Relaxed structures: P63/mmc MoTe2(0001) on F-43m ZnTe(110)

10 cells of MoTe2(0001) on 4 of ZnTe(110), with [1-100] along [001]; the film is strained by −0.9% and −2.9% in the plane and +1.7% along its normal. The learned potential PET-MAD placed the film on the substrate, for up to three pairs of terminations. DFT then relaxed up to 6 Å on each side of the interface, with the rest of the substrate held and the rest of the film rigid, and the same atoms of each slab alone.

The interface (40 Mo, 116 Te and 36 Zn atoms), relaxed in r2SCAN+rVV10:
192
Lattice="0 6.0853 0 -17.2119 0 0 0 0 60.48" pbc="T T F"
Te -15.064 4.4 7.152
Te -10.761 4.4 7.152
Te -6.458 4.4 7.152
Te -2.155 4.4 7.152
Zn -12.914 5.62 7.88
Zn -8.611 5.62 7.88
Zn -4.308 5.62 7.88
Zn -0.005 5.62 7.88
Zn -15.062 3.059 9.413
Zn -10.759 3.059 9.413
Zn -6.456 3.059 9.413
Zn -2.153 3.059 9.413
Te -12.912 1.528 9.517
Te -8.609 1.528 9.517
Te -4.306 1.528 9.517
Te -0.003 1.528 9.517
Te -15.06 4.547 11.621
Te -10.757 4.547 11.621
Te -6.454 4.547 11.621
Te -2.151 4.547 11.621
Zn -12.908 6.075 11.664
Zn -8.605 6.075 11.664
Zn -4.302 6.075 11.664
Zn 0.001 6.075 11.664
Te -12.909 1.521 13.787
Te -8.606 1.521 13.787
Te -4.303 1.521 13.787
Te 0 1.521 13.787
Zn -15.06 3.043 13.787
Zn -10.758 3.043 13.787
Zn -6.455 3.043 13.787
Zn -2.151 3.043 13.787
Zn -12.909 0 15.938
Zn -8.606 0 15.938
Zn -4.303 0 15.938
Zn 0 0 15.938
Te -15.06 4.564 15.938
Te -10.758 4.564 15.938
Te -6.455 4.564 15.938
Te -2.151 4.564 15.938
Te -12.909 1.521 18.09
Te -8.606 1.521 18.09
Te -4.303 1.521 18.09
Te 0 1.521 18.09
Zn -15.06 3.043 18.09
Zn -10.758 3.043 18.09
Zn -6.455 3.043 18.09
Zn -2.151 3.043 18.09
Te -15.06 4.555 20.246
Te -10.757 4.555 20.246
Te -6.454 4.555 20.246
Te -2.151 4.555 20.246
Zn -12.909 6.079 20.22
Zn -8.606 6.077 20.218
Zn -4.302 6.077 20.218
Zn 0.001 6.079 20.221
Te -12.908 1.547 22.355
Te -8.605 1.545 22.352
Te -4.304 1.545 22.352
Te -0.002 1.547 22.355
Zn -15.061 3.078 22.448
Zn -10.76 3.076 22.447
Zn -6.455 3.074 22.446
Zn -2.15 3.076 22.447
Zn -12.899 5.673 24.024
Zn -8.597 5.663 24.011
Zn -4.314 5.664 24.012
Zn -0.01 5.673 24.025
Te -15.06 4.447 24.674
Te -10.748 4.428 24.684
Te -6.456 4.412 24.694
Te -2.163 4.43 24.683
Te -15.111 2.962 28.215
Te -11.682 2.976 28.199
Te -8.233 2.997 28.177
Te -4.774 2.996 28.179
Te -1.326 2.974 28.202
Te -16.834 6.033 28.183
Te -13.385 6.035 28.183
Te -9.943 6.053 28.192
Te -6.504 6.063 28.197
Te -3.065 6.051 28.19
Mo -16.833 1.953 30.028
Mo -13.387 1.955 30.027
Mo -9.944 1.98 30.012
Mo -6.504 1.993 30.005
Mo -3.064 1.976 30.014
Mo -15.11 5.003 29.998
Mo -11.668 5.007 29.998
Mo -8.225 5.015 29.998
Mo -4.782 5.015 29.998
Mo -1.34 5.007 29.998
Te -15.11 2.988 31.835
Te -11.665 2.996 31.832
Te -8.224 3.006 31.828
Te -4.785 3.005 31.828
Te -1.343 2.994 31.833
Te -16.831 6.016 31.828
Te -13.388 6.018 31.827
Te -9.945 6.037 31.819
Te -6.504 6.047 31.814
Te -3.062 6.035 31.82
Te -16.825 1.958 35.346
Te -13.383 1.958 35.346
Te -9.941 1.958 35.346
Te -6.498 1.958 35.346
Te -3.056 1.958 35.346
Te -15.104 5 35.346
Te -11.662 5 35.346
Te -8.219 5 35.346
Te -4.777 5 35.346
Te -1.335 5 35.346
Mo -15.104 2.98 37.165
Mo -11.662 2.98 37.165
Mo -8.219 2.98 37.165
Mo -4.777 2.98 37.165
Mo -1.334 2.98 37.165
Mo -16.825 6.023 37.165
Mo -13.383 6.023 37.165
Mo -9.94 6.023 37.165
Mo -6.498 6.023 37.165
Mo -3.055 6.023 37.165
Te -16.825 1.958 38.984
Te -13.383 1.958 38.984
Te -9.94 1.958 38.984
Te -6.498 1.958 38.984
Te -3.055 1.958 38.984
Te -15.104 5.001 38.984
Te -11.661 5.001 38.984
Te -8.219 5.001 38.984
Te -4.777 5.001 38.984
Te -1.334 5.001 38.984
Te -15.104 2.983 42.59
Te -11.662 2.983 42.59
Te -8.22 2.983 42.59
Te -4.777 2.983 42.59
Te -1.335 2.983 42.59
Te -16.826 6.026 42.59
Te -13.383 6.026 42.59
Te -9.941 6.026 42.59
Te -6.498 6.026 42.59
Te -3.056 6.026 42.59
Mo -16.826 1.962 44.409
Mo -13.383 1.962 44.409
Mo -9.941 1.962 44.409
Mo -6.498 1.962 44.409
Mo -3.056 1.962 44.409
Mo -15.104 5.004 44.409
Mo -11.662 5.004 44.409
Mo -8.22 5.004 44.409
Mo -4.777 5.004 44.409
Mo -1.335 5.004 44.409
Te -15.104 2.984 46.229
Te -11.662 2.984 46.229
Te -8.219 2.984 46.229
Te -4.777 2.984 46.229
Te -1.335 2.984 46.229
Te -16.825 6.027 46.229
Te -13.383 6.027 46.229
Te -9.941 6.027 46.229
Te -6.498 6.027 46.229
Te -3.056 6.027 46.229
Te -16.83 1.945 49.734
Te -13.387 1.945 49.734
Te -9.945 1.945 49.734
Te -6.502 1.945 49.734
Te -3.06 1.945 49.734
Te -15.108 4.988 49.734
Te -11.666 4.988 49.734
Te -8.224 4.988 49.734
Te -4.781 4.988 49.734
Te -1.339 4.988 49.734
Mo -15.109 2.969 51.553
Mo -11.667 2.969 51.553
Mo -8.225 2.969 51.553
Mo -4.782 2.969 51.553
Mo -1.34 2.969 51.553
Mo -16.83 6.012 51.553
Mo -13.388 6.012 51.553
Mo -9.946 6.012 51.553
Mo -6.503 6.012 51.553
Mo -3.061 6.012 51.553
Te -16.828 1.946 53.366
Te -13.386 1.946 53.366
Te -9.943 1.946 53.366
Te -6.501 1.946 53.366
Te -3.059 1.946 53.366
Te -15.107 4.989 53.366
Te -11.665 4.989 53.366
Te -8.222 4.989 53.366
Te -4.78 4.989 53.366
Te -1.337 4.989 53.366

The strained slab of P63/mmc MoTe2(0001) alone (40 Mo and 80 Te atoms), relaxed in r2SCAN+rVV10:
120
Lattice="0 6.0853 0 -17.2119 0 0 0 0 38.4" pbc="T T F"
Te -15.112 3.015 6.619
Te -11.669 3.014 6.619
Te -8.227 3.015 6.619
Te -4.785 3.015 6.619
Te -1.342 3.014 6.619
Te -16.833 6.057 6.619
Te -13.391 6.057 6.619
Te -9.949 6.057 6.619
Te -6.506 6.058 6.619
Te -3.064 6.057 6.619
Mo -16.834 1.992 8.433
Mo -13.392 1.992 8.433
Mo -9.95 1.992 8.433
Mo -6.507 1.992 8.433
Mo -3.065 1.992 8.433
Mo -15.113 5.035 8.433
Mo -11.671 5.035 8.433
Mo -8.229 5.035 8.433
Mo -4.786 5.035 8.433
Mo -1.344 5.035 8.433
Te -15.113 3.015 10.252
Te -11.67 3.014 10.252
Te -8.228 3.014 10.252
Te -4.785 3.015 10.252
Te -1.343 3.014 10.252
Te -16.834 6.057 10.252
Te -13.392 6.057 10.252
Te -9.949 6.057 10.252
Te -6.506 6.057 10.252
Te -3.064 6.057 10.252
Te -16.841 1.971 13.761
Te -13.398 1.971 13.761
Te -9.956 1.971 13.761
Te -6.514 1.971 13.761
Te -3.071 1.971 13.761
Te -15.12 5.014 13.761
Te -11.677 5.014 13.761
Te -8.235 5.014 13.761
Te -4.792 5.014 13.761
Te -1.35 5.014 13.761
Mo -15.119 2.993 15.58
Mo -11.677 2.993 15.58
Mo -8.235 2.993 15.58
Mo -4.792 2.993 15.58
Mo -1.35 2.993 15.58
Mo -16.84 6.036 15.58
Mo -13.398 6.036 15.58
Mo -9.956 6.036 15.58
Mo -6.513 6.036 15.58
Mo -3.071 6.036 15.58
Te -16.84 1.971 17.4
Te -13.398 1.971 17.4
Te -9.956 1.971 17.4
Te -6.513 1.971 17.4
Te -3.071 1.971 17.4
Te -15.119 5.014 17.4
Te -11.677 5.014 17.4
Te -8.234 5.014 17.4
Te -4.792 5.014 17.4
Te -1.349 5.014 17.4
Te -15.12 2.997 21.006
Te -11.678 2.997 21.006
Te -8.235 2.997 21.006
Te -4.793 2.997 21.006
Te -1.35 2.997 21.006
Te -16.841 6.039 21.006
Te -13.399 6.039 21.006
Te -9.956 6.039 21.006
Te -6.514 6.039 21.006
Te -3.071 6.039 21.006
Mo -16.841 1.975 22.825
Mo -13.399 1.975 22.825
Mo -9.956 1.975 22.825
Mo -6.514 1.975 22.825
Mo -3.071 1.975 22.825
Mo -15.12 5.018 22.825
Mo -11.677 5.018 22.825
Mo -8.235 5.018 22.825
Mo -4.793 5.018 22.825
Mo -1.35 5.018 22.825
Te -15.119 2.997 24.645
Te -11.677 2.997 24.645
Te -8.235 2.997 24.645
Te -4.792 2.997 24.645
Te -1.35 2.997 24.645
Te -16.841 6.04 24.645
Te -13.398 6.04 24.645
Te -9.956 6.04 24.645
Te -6.513 6.04 24.645
Te -3.071 6.04 24.645
Te -16.845 1.959 28.15
Te -13.403 1.959 28.15
Te -9.96 1.959 28.15
Te -6.518 1.959 28.15
Te -3.075 1.959 28.15
Te -15.124 5.001 28.15
Te -11.681 5.001 28.15
Te -8.239 5.001 28.15
Te -4.797 5.001 28.15
Te -1.354 5.001 28.15
Mo -15.125 2.982 29.969
Mo -11.682 2.982 29.969
Mo -8.24 2.982 29.969
Mo -4.798 2.982 29.969
Mo -1.355 2.982 29.969
Mo -16.846 6.025 29.969
Mo -13.403 6.025 29.969
Mo -9.961 6.025 29.969
Mo -6.519 6.025 29.969
Mo -3.076 6.025 29.969
Te -16.843 1.959 31.781
Te -13.401 1.959 31.781
Te -9.959 1.959 31.781
Te -6.516 1.959 31.781
Te -3.074 1.959 31.781
Te -15.122 5.002 31.781
Te -11.68 5.002 31.781
Te -8.238 5.002 31.781
Te -4.795 5.002 31.781
Te -1.353 5.002 31.781
